Relaxed structures: P-6m2 WC(11-20) on I41md NbP(101)

4 cells of WC(11-20) on 3 of NbP(101), with [1-10-2] along [1-3-1]; the film is strained by +4.8% and −0.6% in the plane and −1.3% along its normal. The learned potential PET-MAD placed the film on the substrate, for up to three pairs of terminations. DFT then relaxed up to 6 Å on each side of the interface, with the rest of the substrate held and the rest of the film rigid, and the same atoms of each slab alone.

The strained slab of P-6m2 WC(11-20) alone (32 C and 32 W atoms), relaxed in r2SCAN+rVV10:
64
Lattice="-5.0015 -5.9381 0 5.0015 -5.9381 0 0 0 23.04" pbc="T T F"
W 1.374 -8.81 6.594
C -2.215 -7.326 6.627
C 2.786 -7.326 6.627
W -3.628 -5.841 6.594
W 1.373 -5.841 6.594
C -2.215 -4.356 6.627
C 2.786 -4.357 6.627
W 1.373 -2.872 6.594
C 0.4 -10.295 7.892
W -1.239 -8.81 7.9
C 0.4 -7.325 7.892
W -1.239 -5.841 7.9
W 3.762 -5.841 7.9
C 0.4 -4.356 7.892
W -1.239 -2.872 7.9
C 0.4 -1.387 7.892
W 1.264 -8.81 9.365
C -2.073 -7.325 9.37
C 2.929 -7.325 9.37
W -3.737 -5.841 9.365
W 1.264 -5.841 9.365
C -2.073 -4.356 9.37
C 2.929 -4.356 9.37
W 1.264 -2.872 9.365
C 0.433 -10.294 10.803
W -1.232 -8.81 10.793
C 0.433 -7.325 10.803
W -1.232 -5.841 10.793
W 3.77 -5.841 10.793
C 0.433 -4.356 10.803
W -1.232 -2.872 10.793
C 0.433 -1.387 10.803
W 1.267 -8.809 12.249
C -2.065 -7.327 12.241
C 2.936 -7.327 12.241
W -3.734 -5.84 12.249
W 1.267 -5.84 12.249
C -2.065 -4.358 12.241
C 2.936 -4.358 12.241
W 1.267 -2.871 12.249
C 0.434 -10.295 13.673
W -1.246 -8.81 13.669
C 0.434 -7.326 13.673
W -1.246 -5.841 13.669
W 3.755 -5.841 13.669
C 0.434 -4.357 13.673
W -1.246 -2.872 13.669
C 0.434 -1.388 13.673
C -2.089 -7.327 15.126
C 2.913 -7.327 15.126
C -2.089 -4.358 15.126
C 2.913 -4.358 15.126
W 1.262 -8.808 15.158
W -3.739 -5.839 15.158
W 1.262 -5.839 15.158
W 1.262 -2.87 15.158
C 0.293 -10.298 16.405
W -1.125 -8.81 16.413
C 0.293 -7.329 16.405
W -1.125 -5.841 16.413
W 3.877 -5.841 16.413
C 0.293 -4.36 16.405
W -1.125 -2.872 16.413
C 0.293 -1.391 16.405

The interface (32 C, 24 Nb, 24 P and 32 W atoms), relaxed in r2SCAN+rVV10:
112
Lattice="-5.0015 -5.9381 0 5.0015 -5.9381 0 0 0 35.84" pbc="T T F"
Nb -3.335 -6.092 6.541
Nb 0 -6.092 6.541
Nb 3.334 -6.092 6.541
Nb 0.003 -9.603 7.23
Nb -1.664 -3.665 7.23
Nb 1.67 -3.665 7.23
P -1.666 -7.694 7.496
P 1.668 -7.694 7.496
P 0.001 -1.756 7.496
P -3.333 -4.901 8.588
P 0.001 -4.901 8.588
P 3.335 -4.901 8.588
Nb -3.333 -7.252 9.491
Nb 0.001 -7.252 9.491
Nb 3.336 -7.252 9.491
Nb 0.002 -10.429 10.389
Nb -1.665 -4.49 10.389
Nb 1.669 -4.49 10.389
P -1.668 -8.581 10.865
P 1.667 -8.581 10.865
P 0 -2.643 10.865
P -3.334 -5.908 11.676
P 0 -5.908 11.676
P 3.334 -5.908 11.676
Nb 0 -8.206 12.741
Nb -1.667 -2.268 12.741
Nb 1.667 -2.268 12.741
Nb -0.007 -11.402 13.534
Nb -1.667 -5.462 13.548
Nb 1.661 -5.447 13.546
P -1.663 -9.567 14.133
P 1.649 -9.577 14.09
P -0.002 -3.628 14.111
P -3.322 -6.869 14.82
P 3.292 -6.827 14.847
P 0.014 -6.814 14.855
Nb 0.032 -9.06 15.989
Nb -1.683 -3.212 15.965
Nb 1.656 -3.214 16.02
Nb 0.015 -0.279 16.539
Nb -1.704 -6.427 16.659
Nb 1.635 -6.205 16.753
P -3.272 -4.568 17.362
P 3.442 -4.434 17.532
P -0.223 -4.593 17.63
P 3.508 -7.579 17.833
P 1.412 -1.678 17.848
P 0.258 -7.863 18.288
C -1.059 -4.594 19.344
C -1.128 -7.579 19.431
W -2.718 -6.073 19.426
C 3.719 -4.661 19.398
W 2.186 -9.112 19.456
W 2.113 -6.216 19.474
W 2.195 -3.198 19.485
C -1.28 -1.689 19.569
W -0.318 -9.108 20.823
W 4.689 -6.113 20.8
C -3.647 -4.643 20.817
C 1.342 -4.643 20.833
W -0.29 -3.15 20.838
C 1.359 -1.653 20.842
C 1.329 -7.632 20.91
W -0.302 -6.116 20.858
W 2.19 -9.097 22.302
C -1.151 -7.61 22.292
W -2.806 -6.121 22.289
W 2.196 -6.123 22.312
C -1.139 -4.632 22.279
C 3.867 -4.64 22.261
W 2.195 -3.151 22.3
C -1.141 -1.658 22.282
W -0.309 -9.094 23.717
C 1.357 -7.611 23.739
W -0.309 -6.123 23.723
W 4.693 -6.122 23.711
C -3.645 -4.64 23.726
C 1.361 -4.635 23.73
W -0.309 -3.152 23.718
C 1.354 -1.664 23.73
W 2.192 -9.09 25.176
C -1.14 -7.608 25.169
W -2.809 -6.121 25.176
W 2.192 -6.121 25.176
C -1.14 -4.639 25.169
C 3.861 -4.639 25.169
W 2.192 -3.152 25.176
C -1.14 -1.67 25.169
W -0.321 -9.091 26.596
C 1.359 -7.607 26.6
W -0.321 -6.122 26.596
W 4.68 -6.122 26.596
C -3.643 -4.638 26.6
C 1.359 -4.638 26.6
W -0.321 -3.153 26.596
C 1.359 -1.669 26.6
W 2.187 -9.089 28.085
C -1.164 -7.608 28.053
W -2.814 -6.12 28.085
W 2.187 -6.12 28.085
C -1.164 -4.639 28.053
C 3.838 -4.639 28.053
W 2.187 -3.151 28.085
C -1.164 -1.67 28.053
W -0.2 -9.091 29.34
C 1.218 -7.61 29.332
W -0.2 -6.123 29.34
W 4.802 -6.123 29.34
C -3.784 -4.641 29.332
C 1.218 -4.641 29.332
W -0.2 -3.153 29.34
C 1.218 -1.672 29.332
